Relaxed structures: amorphous As41Ge20Te39

A learned potential made each cell by melting and quenching, and DFT then relaxed it at 0 K.

A cell of the glass, with its volume free (As40Ge20Te38), relaxed in r2SCAN+rVV10:
98
Lattice="14.3939 0 0 0 14.3939 0 0 0 14.3939" pbc="T T T"
Ge 1.211 4.253 0.001
As 12.078 5.939 0.378
As 2.541 2.247 0.482
Te 14.058 7.569 0.738
Ge 1.566 13.347 0.652
Te 7.928 7.791 0.8
Te 1.145 10.755 0.932
As 3.777 10.857 0.873
Te 6.116 3.439 1.415
Te 3.671 6.846 1.736
Ge 10.347 7.211 1.725
As 12.852 4.006 1.844
Te 10.166 1.75 1.996
As 0.681 5.049 2.274
As 10.001 11.836 2.336
As 7.136 13.796 2.335
As 4.689 14.236 2.351
Te 12.379 10.691 2.741
Ge 7.695 1.783 2.799
Ge 4.091 4.422 2.848
Te 13.536 0.217 2.857
As 2.024 2.977 2.938
As 1.76 14.222 2.965
As 4.362 11.88 3.106
Te 9.389 5.414 3.414
As 8.252 10.478 3.49
Ge 11.271 8.408 3.711
Ge 11.921 4.873 3.913
As 2.153 12.137 4.207
Ge 12.72 12.767 4.461
Ge 10.53 1.607 4.649
Te 4.713 1.013 4.717
As 13.052 6.914 4.717
Te 7.497 12.744 4.732
Te 5.194 5.263 5.096
Te 8.096 2.342 5.325
As 9.705 9.523 5.273
As 12.302 3.12 5.578
Te 1.003 4.407 5.622
As 10.731 13.673 5.622
Te 8.354 7.368 5.91
Ge 3.295 13.567 5.912
Te 2.784 8.551 6.138
Ge 2.927 5.917 6.273
As 14.144 12.45 6.459
Te 12.945 10.127 6.814
As 11.969 6.874 6.962
As 12.525 14.203 7.278
Te 10.933 4.456 7.375
Te 1.86 0.515 7.631
Te 4.751 12.237 7.617
Ge 0.706 8.945 7.701
Te 6.779 8.596 7.948
Ge 7.693 14.006 7.896
Te 5.532 1.945 7.976
Te 9.255 11.674 8.26
Te 9.571 1.486 8.43
Ge 5.919 4.544 8.381
Te 14.133 6.684 8.52
Te 3.222 5.055 8.83
Ge 11.397 12.906 9.069
Te 13.713 2.98 9.256
As 4.04 9.292 9.339
As 3.264 13.525 9.411
As 10.46 8.642 9.595
Te 1.607 10.317 9.732
Ge 8.106 8.159 10.172
As 4.836 0.931 10.263
As 8.489 5.73 10.33
As 12.752 11.175 10.258
Te 6.724 13.467 10.42
Ge 3.419 7.158 10.509
As 10.442 0.211 10.568
As 0.044 14.113 10.69
Te 11.712 6.693 10.89
Ge 12.616 1.319 10.957
As 6.535 4.419 10.953
As 1.126 3.287 11.118
As 10.593 10.495 11.206
As 10.327 3.52 11.59
As 7.338 10.151 11.571
Te 4.785 9.821 11.885
As 1.661 0.978 12.027
Te 1.427 7.718 12.209
Te 7.918 2.559 12.41
As 9.765 5.761 12.444
Te 5.142 6.285 12.436
Te 13.533 12.401 12.449
As 13.863 4.315 12.616
As 12.18 2.507 13.09
As 10.081 13.379 13.444
Te 11.618 9.442 13.454
Te 7.591 13.71 13.516
Te 3.768 12.979 13.665
Ge 2.754 6.08 13.792
As 7.528 10.161 14.107
As 0.47 1.022 14.182
Ge 9.813 11.12 14.348

A cell of the glass, with its volume free (As42Ge20Te40), relaxed in r2SCAN+rVV10:
102
Lattice="14.6479 0 0 0 14.6479 0 0 0 14.6479" pbc="T T T"
Ge 6.638 7.248 0.093
Te 3.743 0.837 0.366
Te 8.932 1.757 0.357
Te 3.999 10.669 0.528
Ge 10.59 14.351 0.498
As 1.03 7.421 0.586
As 4.506 6.775 1.283
As 4.353 4.314 1.381
Te 11.447 3.812 1.687
As 7.144 12.277 1.666
Te 1.4 11.42 1.999
As 7.648 8.254 2.107
As 12.55 9.628 2.056
Ge 6.026 10.12 2.163
Te 10.289 6.289 2.271
Ge 0.324 9.049 2.304
As 9.278 11.3 2.433
Te 13.281 12.103 2.469
Te 6.531 3.598 2.689
As 10.553 13.316 2.754
Te 2.36 0.181 3.435
As 5.858 7.064 3.416
Te 13.145 0.865 3.564
As 0.763 2.267 3.579
Te 6.285 13.717 3.687
Ge 11.901 3.135 4.262
Ge 8.796 14.15 4.304
Te 14.042 5.981 4.389
Te 5.004 9.388 4.433
As 11.822 9.398 4.429
Te 3.118 5.031 4.512
Ge 11.603 6.935 4.485
Te 9.282 2.135 4.647
As 0.865 8.167 4.551
Ge 9.229 10.304 4.857
Ge 5.396 3.838 5.012
As 0.855 13.632 5.299
As 8.124 6.523 5.43
Te 14.016 9.854 5.812
As 0.164 2.556 6.012
As 4.614 1.844 6.173
As 10.367 5.795 6.303
Te 2.411 11.733 6.313
Te 9.491 12.588 6.292
Ge 1.936 4.141 6.714
As 6.883 4.835 6.734
As 1.547 0.707 6.912
Ge 8.224 2.757 7.031
As 6.676 0.832 7.059
Te 7.716 8.379 7.216
Ge 11.337 0.257 7.418
Te 12.947 12.739 7.787
As 10.343 7.546 8.041
As 3.742 13.216 8.006
As 3.706 3.159 8.093
Te 13.086 6.626 8.096
Te 6.009 11.923 8.135
Te 4.51 5.702 8.264
Te 1.681 6.186 8.337
Ge 14.523 14.624 8.546
Te 13.101 2.07 8.953
Ge 9.215 2.499 9.313
As 5.71 0.819 9.365
Te 9.76 14.641 9.642
As 11.025 4.127 9.778
As 9.483 6.093 9.922
Te 3.715 8.769 10.017
Te 10.751 10.801 10.008
Ge 2.884 12.383 10.186
As 6.807 13.35 10.22
As 1.612 10.263 10.319
Te 6.877 2.917 10.418
As 12.966 7.716 10.423
As 1.006 14.018 10.65
As 13.193 10.269 10.729
Te 7.327 8.505 10.834
Te 1.978 1.668 11.293
As 10.934 7.002 11.702
Ge 9.682 9.149 11.705
Te 0.254 6.634 11.786
Te 4.769 12.727 11.909
As 13.826 3.061 11.963
As 12.362 1.023 12.124
As 13.737 13.463 12.093
Te 3.856 5.283 12.228
Te 11.208 3.765 12.393
Ge 4.153 7.878 12.427
As 1.275 10.771 12.769
As 5.169 1.751 12.952
As 6.205 9.073 13.128
Te 10.007 12.765 13.109
As 13.556 10.116 13.223
Te 7.209 0.137 13.436
Te 7.869 5.144 13.826
Ge 1.46 1.276 13.858
Ge 5.492 4.033 13.876
As 13.636 7.674 13.856
Ge 2.455 8.916 13.889
Te 9.652 10.169 14.138
Te 0.279 3.541 14.374
As 14.541 14.013 14.367
As 12.642 1.003 14.644

A cell of the glass, with its volume free (As40Ge20Te38), relaxed in r2SCAN+rVV10:
98
Lattice="14.378 0 0 0 14.378 0 0 0 14.378" pbc="T T T"
Te 11.99 5.976 0.344
Ge 6.119 5.807 0.514
As 13.462 10.863 0.488
Te 10.927 9.921 0.961
Te 6.61 13.464 0.983
As 10.212 12.48 1.051
As 12.619 13.029 1.324
Te 10.17 3.256 1.411
As 8.607 6.77 1.722
Te 1.85 11.318 1.807
Te 4.694 4.082 1.992
Te 5.671 9.485 2.018
As 6.705 2.432 2.301
Te 0.037 3.757 2.29
Ge 8.285 9.235 2.266
Te 3.129 6.993 2.351
Te 14.154 7.678 2.702
Ge 5.794 11.904 2.889
Te 3.255 0.662 3.004
Ge 12.008 3.34 3.254
Ge 11.993 8.907 3.29
As 8.454 3.801 3.443
Ge 1.785 9.196 3.419
Ge 3.462 12.51 3.443
As 0.686 0.509 3.604
Ge 10.245 7.12 3.61
As 9.53 0.294 3.685
Te 11.942 0.948 4.447
As 6.165 1.401 4.514
As 0.476 2.735 4.644
Te 12.902 11.012 4.582
As 9.532 12.342 4.598
Ge 4.002 6.991 4.803
Te 8.491 8.608 4.909
Te 11.35 5.178 5.043
As 8.491 1.99 5.22
Te 6.279 5.741 5.235
Te 6.976 12.326 5.176
Ge 5.322 3.347 5.721
As 4.413 9.281 5.658
Ge 2.513 12.112 5.714
As 2.737 3.491 5.794
Te 0.532 13.784 6.038
As 1.989 9.72 6.134
Te 2.066 5.96 6.233
As 11.359 8.063 6.94
Ge 11.874 10.492 6.949
Ge 9.999 12.118 7.06
Te 4.29 12.985 7.387
Te 12.918 3.06 7.747
Ge 6.211 3.018 8.02
As 8.395 4.221 7.98
As 2.477 2.461 8.064
Te 5.042 8.645 8.155
Te 8.045 10.821 8.192
Te 10.92 14.315 8.161
As 13.155 7.039 8.347
Te 13.772 11.167 8.611
Te 6.722 0.54 8.729
As 7.682 6.507 8.717
Ge 2.778 9.851 8.678
Ge 9.904 7.596 8.9
As 0.691 3.97 8.971
Te 4.152 4.2 9.21
As 3.124 12.192 9.605
Ge 9.105 0.805 9.81
Ge 11.522 3.928 9.797
Ge 13.792 8.875 9.849
Te 0.101 0.104 9.934
As 9.191 3.251 10.111
As 9.631 9.76 10.064
As 11.606 6.362 10.186
Te 1.826 8.301 10.587
As 5.321 11.924 10.717
As 0.631 2.46 10.972
As 3.422 0.915 11.161
As 7.318 6.443 11.176
Te 7.678 8.991 11.68
Ge 5.417 3.843 11.844
As 1.718 13.598 11.836
As 12.363 9.13 11.871
As 12.078 13.001 11.929
Te 12.747 3.241 11.983
As 5.431 14.103 11.971
Te 9.14 0.444 12.44
As 9.24 5.331 12.386
As 13.66 11.187 12.462
Te 4.201 6.11 12.776
Te 4.515 10.711 12.91
As 9.931 12.328 12.903
As 3.855 2.304 13.222
Te 2.101 4.278 13.192
Te 13.917 7.521 13.224
Te 7.577 3.729 13.708
As 12.573 0.187 13.816
As 9.805 7.188 13.944
Te 0.787 0.56 13.979
As 4.362 13.101 14.008

A cell of the glass, with its volume free (As42Ge20Te40), relaxed in r2SCAN+rVV10:
102
Lattice="14.6293 0 0 0 14.6293 0 0 0 14.6293" pbc="T T T"
As 7.355 13.419 0.076
Te 0.677 13.75 0.328
Te 4.223 11.596 0.502
As 13.486 11.266 0.6
As 9.03 0.524 0.753
Te 3.63 5.357 0.797
Te 7.632 9.158 0.857
Te 11.726 9.241 1.093
As 5.125 14.043 1.064
Te 10.088 5.302 1.199
Ge 12.342 6.68 1.206
Ge 1.129 5.094 1.63
As 0.789 10.087 1.636
As 2.094 12.22 1.908
Te 1.66 2.643 2.376
As 10.553 12.025 2.498
As 6.583 5.844 2.827
Te 3.895 8.733 2.776
As 9.703 14.32 3.013
As 12.054 0.531 3.069
Te 6.674 1.517 3.202
Te 12.497 3.715 3.195
Ge 7.266 8.163 3.258
As 12.771 12.735 3.342
As 0.585 6.608 3.53
Te 6.95 12.061 3.529
As 4.229 6.243 3.584
As 12.785 6.305 3.591
Te 8.902 2.974 4.128
Te 14.437 10.03 4.103
Ge 9.258 11.081 4.341
Te 1.232 14.188 4.353
Ge 0.088 3.101 4.454
As 5.142 3.266 4.526
Te 9.512 8.499 4.59
As 5.599 9.398 4.666
As 7.078 4.782 5.023
Ge 7.602 14.212 5.15
As 1.123 5.135 5.433
As 12.045 0.969 5.538
Ge 1.023 11.871 5.619
Ge 12.098 13.131 5.721
As 14.483 1.154 5.998
Te 5.074 7.194 6.091
Te 4.956 14.204 6.239
Te 9.823 12.169 6.637
Ge 5.316 2.156 6.705
Te 3.175 10.884 6.69
Ge 2.439 8.231 6.854
Te 11.45 5.221 6.953
Ge 13.99 5.889 7.052
Te 13.997 8.53 7.331
Te 13.897 12.339 7.476
Ge 10.771 7.77 7.71
As 3.222 2.55 7.931
As 7.335 2.872 8.025
Te 8.233 6.701 7.963
As 4.393 4.672 8.392
As 7.039 10.94 8.599
Ge 5.572 14.2 8.809
Te 8.014 0.47 8.975
Te 12.762 1.324 9.166
Te 2.083 14.057 9.299
Te 0.149 5.034 9.362
Ge 6.405 8.542 9.428
Ge 0.777 1.893 9.468
Te 2.972 8.206 9.566
As 5.019 11.989 9.675
Ge 2.633 5.645 9.808
Te 11.51 10.613 9.85
As 3.984 1.154 9.883
Ge 13.85 9.353 9.9
As 5.906 3.539 10.003
As 0.999 11.074 9.975
As 9.712 3.168 10.233
Ge 9.061 5.546 10.162
Te 11.422 6.783 10.33
Te 8.483 12.144 10.474
As 12.151 3.42 10.636
As 6.74 5.696 11.069
As 14.157 12.577 11.294
Te 11.439 0.093 11.817
Te 7.631 8.937 11.802
As 6.235 12.279 11.875
Te 0.762 2.372 12.15
Te 2.671 4.446 12.193
As 14.114 8.378 12.151
Te 2.446 10.825 12.249
As 11.043 10.352 12.42
As 1.649 13.379 12.374
As 6.764 0.015 12.535
As 9.369 2.955 12.706
As 11.679 7.971 12.673
Ge 13.49 10.718 12.835
As 11.809 2.417 12.927
As 9.412 5.398 13.289
As 6.984 5.12 13.493
Te 4.481 0.825 13.58
Te 3.835 7.524 13.625
Ge 6.507 7.561 13.736
Te 14.156 5.592 14.285
Te 10.785 13.562 14.272

A cell of the glass, with its volume free (As40Ge20Te38), relaxed in r2SCAN+rVV10:
98
Lattice="14.4652 0 0 0 14.4652 0 0 0 14.4652" pbc="T T T"
As 10.415 0.945 0.051
Te 8.378 2.622 0.137
As 8.416 6.424 0.314
As 13.027 3.931 0.666
Te 2.693 3.378 0.832
Te 12.008 8.625 0.942
Ge 5.333 2.768 0.989
Te 6.882 13.226 1.001
As 13.627 0.454 1.69
Te 10.625 11.804 1.71
Te 3.083 13.968 1.735
Ge 9.248 13.994 1.699
As 11.786 2.082 1.8
Te 0.071 11.242 2.122
Ge 5.425 0.559 2.283
Ge 8.58 3.029 2.777
As 8.284 6.535 2.801
Ge 12.685 12.928 2.847
Te 10.326 4.946 3.222
Te 1.298 3.746 3.255
Te 4.084 6.659 3.266
As 9.324 8.728 3.337
Te 6.88 9.667 3.345
As 2.069 8.317 3.484
Te 6.181 3.739 3.571
Ge 0.369 1.283 3.709
Te 3.549 10.452 3.87
Te 9.231 0.785 4.03
Ge 1.426 11.96 4.197
As 2.332 14.297 4.201
Ge 6.165 1.05 4.809
Ge 6.301 7.373 4.811
Ge 3.508 4.407 4.968
Te 11.832 12.615 5.345
As 8.054 11.646 5.504
Te 13.291 2.131 5.613
Ge 1.502 8.005 5.869
Te 9.529 8.114 5.936
Te 13.358 8.081 5.896
Te 5.689 12.68 5.923
As 0.283 11.295 6.289
Te 3.819 1.635 6.48
As 8.298 4.052 6.594
As 5.998 4.968 6.707
Te 2.263 5.756 6.937
Ge 13.189 14.328 6.886
Te 5.467 8.85 7.112
As 8.026 9.819 7.208
As 2.183 10.023 7.198
As 1.05 13.47 7.207
As 7.537 1.789 7.397
Te 9.51 12.986 7.508
Te 11.55 4.659 7.97
As 5.473 2.944 8.092
Ge 6.156 6.661 8.514
As 13.604 7.774 8.495
As 6.041 13.523 8.514
Ge 9.075 4.879 8.771
Te 1.326 2.708 9.033
As 0.584 9.761 9.04
Te 12.015 0.546 9.176
As 8.465 7.209 9.16
Te 11.399 9.091 9.387
As 8.875 1.628 9.515
As 4.296 12.039 9.539
As 7.929 12.26 9.467
As 0.969 13.01 9.62
As 11.893 11.602 9.79
As 0.481 5.018 9.946
As 3.132 14.154 10.008
Ge 14.439 0.713 10.133
Ge 12.561 4.621 10.334
Te 4.562 5.873 10.395
Ge 5.744 3.469 10.719
Te 2.417 8.811 10.663
As 8.359 3.652 10.767
Te 7.599 14.379 11.058
As 8.436 6.969 11.621
As 11.877 2.762 11.791
As 11.523 6.301 11.766
Te 5.414 11.62 11.899
As 13.303 7.983 11.98
As 9.114 9.285 12.206
Te 1.193 4.821 12.436
Te 6.068 7.946 12.436
Te 12.063 11.898 12.422
As 1.458 10.437 12.484
Ge 2.873 14.099 12.496
Te 0.191 0.312 12.783
Te 4.398 1.719 12.895
Ge 11.507 9.395 12.935
Ge 13.965 2.934 13.095
As 11.18 4.499 13.499
As 3.374 11.792 13.457
Te 6.023 5.263 14.103
As 14.015 7.271 14.294
As 7.818 8.842 14.307
Te 1.749 8.736 14.463

A cell of the glass, with its volume free (As42Ge20Te40), relaxed in r2SCAN+rVV10:
102
Lattice="14.5354 0 0 0 14.5354 0 0 0 14.5354" pbc="T T T"
Te 4.269 10.506 0.027
Te 7.723 4.965 0.064
Te 1.813 11.799 0.284
As 9.777 8.9 0.597
Te 7.803 12.453 0.605
As 1.44 3.957 1.042
Te 4.821 6.324 1.242
Te 11.606 5.771 1.301
Ge 11.654 12.684 1.296
Te 0.507 7.895 1.582
Ge 14.133 2.468 1.792
As 9.412 6.997 2.129
Te 5.549 2.012 2.204
As 9.522 13.628 2.18
As 5.284 10.214 2.388
Ge 7.225 4.07 2.458
Te 0.969 0.394 2.672
Te 11.955 10.459 2.729
As 13.518 12.965 2.949
As 2.974 6.8 3.08
Te 9.481 3.059 3.24
As 4.923 12.501 3.294
Ge 6.405 6.244 3.452
Ge 13.234 7.385 3.632
Ge 3.455 9.144 3.693
Te 8.138 9.709 3.678
Ge 3.272 2.919 3.847
As 1.2 10.25 3.805
Ge 9.842 11.719 3.764
As 13.18 3.183 3.921
Te 0.192 5.236 4.174
As 10.211 8.125 4.207
As 11.938 14.361 4.425
Ge 6.348 1.007 4.518
As 7.018 13.157 4.504
Ge 0.637 1.98 4.945
Te 4.268 5.349 4.959
As 8.437 2.089 5.414
Te 1.725 12.392 5.381
Ge 4.234 11.714 5.541
Te 0.361 8.549 5.614
Te 4.122 1.309 5.836
Te 8.919 6.399 5.794
As 10.636 12.8 5.859
Te 4.516 9.183 6.049
Te 12.625 11.094 6.276
Te 13.599 0.317 6.368
Te 7.154 3.985 6.793
Te 11.417 5.494 6.925
Te 6.061 12.832 6.997
As 9.131 9.888 7.091
As 11.078 2.878 7.272
Te 0.005 4.67 7.779
As 11.436 9.399 7.856
As 2.511 7.119 8.277
As 1.541 0.256 8.446
Te 6.92 1.724 8.409
As 7.94 8.243 8.53
As 1.206 12.29 8.611
Ge 12.988 2.889 8.926
As 8.842 11.661 8.856
Ge 9.389 2.264 9.063
Te 4.913 6.404 9.122
As 3.455 11.523 9.216
As 14.024 0.706 9.844
As 9.83 7.262 9.782
As 2.762 9.207 9.758
As 11.097 10.894 9.801
As 3.515 0.815 9.889
As 7.15 10.186 9.924
Te 10.531 0.129 10.028
As 1.191 5.858 10.008
Te 13.924 7.773 10.187
As 2.674 3.073 10.567
Te 11.935 4.444 10.972
As 4.674 8.216 11.025
Te 6.317 13.246 10.95
Ge 9.3 3.689 11.09
Te 0.077 12.106 11.135
As 10.604 9.026 11.347
Te 8.131 5.994 11.359
Ge 0.671 2.015 11.521
As 1.096 9.068 11.741
Ge 8.591 14.407 11.774
As 5.705 1.99 11.921
Ge 8.501 10.105 11.962
Ge 2.528 11.588 12.039
As 3.094 14.092 11.979
Te 2.739 7.019 12.458
Ge 13.529 3.307 12.744
As 3.903 3.563 12.696
Ge 9.219 12.316 12.935
As 5.267 14.392 13.11
Te 8.136 2.374 13.244
As 1.334 0.551 13.344
Te 11.837 12.37 13.28
As 11.479 7.479 13.822
Te 7.433 8.67 13.85
Te 14.518 5.394 13.914
Te 13.539 9.273 14.227
As 2.81 2.188 14.445
Te 12.342 1.813 14.499
